Relaxed point defects in SiV2CoTc2 (P-3m1)

Each is one defect in a periodic cell, named by the atoms that it adds and removes. Nearby atoms may have rearranged, and its site needn't be the most stable one. Unless it was free, the lattice is the bulk crystal's, which may come from another functional.

One V vacancy (Co12Si12Tc24V23, net moment 13.1 μB), relaxed in r2SCAN:
71
Lattice="8.3484 0 -5.0646 -4.1742 7.2299 -5.0646 4.1742 7.2299 5.0646" pbc="T T T"
Co 6.259 3.616 -7.576
Co 4.175 7.211 -7.578
Co 0.028 7.258 -7.556
V 4.17 4.822 -6.711
V 2.204 8.503 -6.672
V 6.144 8.502 -6.672
Tc 2.091 6.046 -5.953
Tc 6.25 6.045 -5.952
Si 2.079 3.618 -5.059
Si 6.249 3.626 -5.07
Si -0.003 7.23 -5.046
Si 8.35 7.228 -5.046
Si 4.171 7.263 -5.035
Si 2.117 10.832 -5.035
Si 6.235 10.826 -5.035
Tc 6.27 1.21 -4.126
Tc -0.004 4.817 -4.134
Tc 4.165 4.832 -4.144
Tc 8.348 4.811 -4.126
Tc -2.095 8.44 -4.126
Tc 2.074 8.432 -4.132
Tc 6.271 8.425 -4.132
Tc 8.343 12.037 -4.144
Tc 4.178 12.063 -4.132
V 4.174 9.64 -3.571
V 4.178 2.404 -3.382
V -2.084 6.031 -3.382
V 2.078 6.023 -3.384
V 6.267 6.016 -3.382
V -0.01 9.64 -3.382
V 8.355 9.633 -3.384
V 6.266 13.264 -3.382
Tc 8.348 2.41 -3.238
Co 2.089 3.617 -2.512
Co 6.245 3.624 -2.513
Co -0.038 7.241 -2.492
Co 4.173 7.231 -2.517
Co 8.358 7.192 -2.492
Co 2.089 10.846 -2.517
Co 6.261 10.843 -2.517
Co -2.071 10.855 -2.513
V 2.093 1.212 -1.626
V 8.349 4.685 -1.607
V -0.009 4.822 -1.626
V 4.177 4.823 -1.646
V 2.084 8.443 -1.649
V 6.256 8.428 -1.649
V 10.439 8.426 -1.626
V 0.001 12.046 -1.646
V 4.183 12.049 -1.649
Tc 0 2.41 -0.863
Tc 4.197 2.41 -0.887
Tc 2.085 6.03 -0.889
Tc 6.277 6.012 -0.889
Tc 10.424 6.006 -0.887
Tc -0.02 9.633 -0.889
Tc 4.174 9.64 -0.936
Tc 8.346 9.636 -0.889
Tc 2.092 13.255 -0.889
Si 2.102 3.62 -0.006
Si 4.181 7.236 0.006
Si 8.35 7.233 0.018
Si 2.089 10.837 0.006
Si -0.003 14.444 -0.006
Tc 4.189 4.822 0.921
Tc 2.092 8.433 0.93
Tc 6.26 8.44 0.93
V 2.08 6.025 1.682
V 6.264 6.034 1.681
V 4.174 9.64 1.674
Co 4.175 7.227 2.553

One Tc vacancy (Co12Si12Tc23V24, net moment 11.1 μB), relaxed in r2SCAN:
71
Lattice="8.3484 0 -5.0646 -4.1742 7.2299 -5.0646 4.1742 7.2299 5.0646" pbc="T T T"
Co 6.261 3.614 -7.594
Co 0.03 7.256 -7.572
Co 4.175 7.252 -7.604
V 4.17 4.823 -6.73
V 2.193 8.497 -6.689
V 6.155 8.495 -6.689
Tc 2.094 6.045 -5.971
Tc 6.248 6.042 -5.97
Si 6.256 3.622 -5.074
Si -0.008 7.232 -5.059
Si 8.35 7.221 -5.059
Si 4.172 7.28 -5.074
Si 2.132 10.822 -5.074
Si 6.219 10.818 -5.074
Tc -0.004 4.82 -4.154
Tc 4.17 4.833 -4.158
Tc 8.339 12.039 -4.158
Tc 6.271 1.21 -4.139
Tc 8.348 4.809 -4.139
Tc -2.096 8.441 -4.139
Tc 2.072 8.431 -4.149
Tc 6.272 8.424 -4.149
Tc 4.179 12.065 -4.149
V 4.174 9.64 -3.583
V 4.18 2.408 -3.396
V 8.348 2.41 -3.385
V -2.089 6.031 -3.396
V 2.08 6.022 -3.399
V 6.265 6.014 -3.397
V -0.011 9.642 -3.397
V 8.354 9.635 -3.399
V 6.269 13.264 -3.397
Co 2.087 3.615 -2.53
Co 6.28 3.603 -2.539
Co 10.416 3.605 -2.539
Co -0.038 7.243 -2.507
Co 4.173 7.232 -2.534
Co 8.356 7.19 -2.507
Co 2.09 10.845 -2.534
Co 6.26 10.842 -2.534
V 4.179 4.822 -1.665
V 2.082 8.441 -1.665
V 6.258 8.428 -1.665
V -0.001 12.045 -1.665
V 4.182 12.051 -1.665
V 2.095 1.211 -1.648
V 8.349 4.698 -1.624
V -0.009 4.824 -1.648
V 10.436 8.425 -1.648
Tc 4.174 9.64 -0.952
Tc 0 2.41 -0.886
Tc 4.195 2.413 -0.905
Tc 2.087 6.025 -0.905
Tc 6.275 6.008 -0.907
Tc 10.427 6.005 -0.905
Tc -0.021 9.636 -0.907
Tc 8.349 9.64 -0.905
Tc 2.087 13.255 -0.905
Si 2.096 3.616 -0.009
Si 4.18 7.233 -0.011
Si 8.355 7.236 0.005
Si 2.087 10.838 -0.011
Si 6.256 10.849 -0.011
Tc 4.188 4.817 0.906
Tc 2.089 8.432 0.911
Tc 6.263 8.439 0.911
V 2.083 6.021 1.669
V 6.262 6.032 1.665
V 4.174 9.64 1.65
Co 4.175 7.23 2.535
Si 4.171 7.222 5.055

One Co vacancy (Co11Si12Tc24V24, net moment 9.3 μB), relaxed in r2SCAN:
71
Lattice="8.3484 0 -5.0646 -4.1742 7.2299 -5.0646 4.1742 7.2299 5.0646" pbc="T T T"
Si 4.174 7.23 -10.092
V 4.172 4.877 -6.745
V 2.138 8.409 -6.745
V 6.213 8.404 -6.745
Tc 2.07 6.019 -5.971
Tc 6.275 6.013 -5.971
Tc 4.178 9.657 -5.971
Si 2.079 3.62 -5.062
Si 6.261 3.615 -5.065
Si 0 7.23 -5.065
Si 4.174 7.23 -5.102
Si 8.348 7.22 -5.062
Si 2.096 10.85 -5.062
Si 6.261 10.845 -5.065
Tc 6.248 1.217 -4.158
Tc 4.173 4.824 -4.156
Tc -2.07 8.441 -4.158
Tc 2.091 8.434 -4.156
Tc 6.259 8.432 -4.156
Tc 8.345 12.033 -4.158
Tc -0.025 4.823 -4.139
Tc 8.359 4.797 -4.139
Tc 4.189 12.07 -4.139
V 4.172 2.421 -3.41
V 8.351 2.353 -3.385
V 2.079 6.023 -3.397
V 6.267 6.018 -3.397
V -2.138 6.051 -3.385
V 0.011 9.636 -3.41
V 4.177 9.648 -3.397
V 8.34 9.633 -3.41
V 6.309 13.286 -3.385
Co 4.179 0.007 -2.534
Co 2.087 3.615 -2.532
Co 6.27 3.614 -2.531
Co -0.005 7.223 -2.531
Co 4.174 7.23 -2.543
Co 8.348 7.23 -2.532
Co -2.084 10.837 -2.534
Co 2.087 10.845 -2.532
Co 10.427 10.846 -2.534
Co 6.258 10.853 -2.531
V 2.096 1.207 -1.667
V 0.002 4.809 -1.654
V 4.18 4.817 -1.667
V 8.357 4.827 -1.654
V 2.082 8.432 -1.667
V 6.261 8.441 -1.667
V 10.43 8.442 -1.667
V -0.003 12.042 -1.667
V 4.163 12.054 -1.654
Tc 0.002 2.406 -0.909
Tc 4.199 2.407 -0.926
Tc 2.089 6.02 -0.908
Tc 6.264 6.029 -0.908
Tc 10.438 6.028 -0.909
Tc -0.015 9.62 -0.926
Tc 4.169 9.64 -0.908
Tc 8.338 9.663 -0.926
Tc 2.083 13.256 -0.909
Si 2.096 3.61 -0.003
Si 4.174 7.23 0
Si 8.349 7.24 -0.003
Si 2.078 10.84 -0.003
Tc 4.179 4.82 0.908
Tc 2.084 8.431 0.908
Tc 6.259 8.44 0.908
V 2.087 6.019 1.667
V 6.267 6.028 1.667
V 4.169 9.643 1.667
Co 4.174 7.23 2.543

One Si vacancy (Co12Si11Tc24V24, net moment 13.2 μB), relaxed in r2SCAN:
71
Lattice="8.3484 0 -5.0646 -4.1742 7.2299 -5.0646 4.1742 7.2299 5.0646" pbc="T T T"
Co 6.257 3.619 -7.584
Co 4.177 7.21 -7.567
V 4.18 4.83 -6.749
V 2.087 8.425 -6.735
V 6.261 8.425 -6.734
Tc 2.093 6.013 -5.984
Tc 6.266 6.017 -5.983
Tc 4.186 9.648 -5.968
Si 2.08 3.611 -5.055
Si 6.266 3.609 -5.058
Si 0.019 7.223 -5.067
Si 2.094 10.848 -5.058
Si 6.302 10.863 -5.065
Si 4.184 7.234 -5.04
Tc 8.353 14.382 -5.023
Tc 6.26 1.194 -4.165
Tc -0.013 4.812 -4.167
Tc 4.176 4.816 -4.181
Tc 8.351 4.817 -4.169
Tc -2.075 8.421 -4.162
Tc 2.094 8.433 -4.159
Tc 6.28 8.453 -4.158
Tc 4.195 12.048 -4.166
V 4.174 2.412 -3.416
V 8.353 2.426 -3.389
V -2.152 5.963 -3.419
V 2.086 6.019 -3.416
V 6.262 6.031 -3.416
V 0.012 9.636 -3.402
V 4.184 9.639 -3.4
V 8.348 9.765 -3.444
V 6.335 13.189 -3.42
Co -0.017 7.201 -2.556
Co 8.345 7.257 -2.554
Co 4.206 14.44 -2.554
Co 2.086 3.608 -2.53
Co 6.262 3.614 -2.536
Co 4.18 7.226 -2.536
Co -2.081 10.844 -2.535
Co 2.092 10.842 -2.532
Co 6.279 10.851 -2.524
V 2.116 1.215 -1.677
V 0.004 4.827 -1.668
V 4.175 4.818 -1.655
V 8.339 4.822 -1.666
V 2.099 8.424 -1.666
V 6.271 8.435 -1.67
V 10.407 8.453 -1.681
V 4.191 12.041 -1.666
V 0.004 12.01 -1.55
Tc 0.007 2.379 -0.892
Tc 4.184 2.407 -0.907
Tc 2.088 6.019 -0.911
Tc 6.263 6.024 -0.911
Tc 10.439 6.032 -0.899
Tc 0.003 9.62 -0.915
Tc 4.167 9.638 -0.906
Tc 8.348 9.652 -0.923
Tc 2.092 13.254 -0.897
Si 2.096 3.612 0.01
Si 0 7.224 -0.005
Si 4.171 7.224 -0.003
Si 8.341 7.234 -0.005
Si 2.055 10.859 0.006
Tc 4.181 4.811 0.938
Tc 2.072 8.449 0.907
Tc 6.264 8.434 0.905
V 2.09 6.025 1.664
V 6.273 6.013 1.665
V 4.171 9.633 1.67
Co 4.177 7.217 2.513
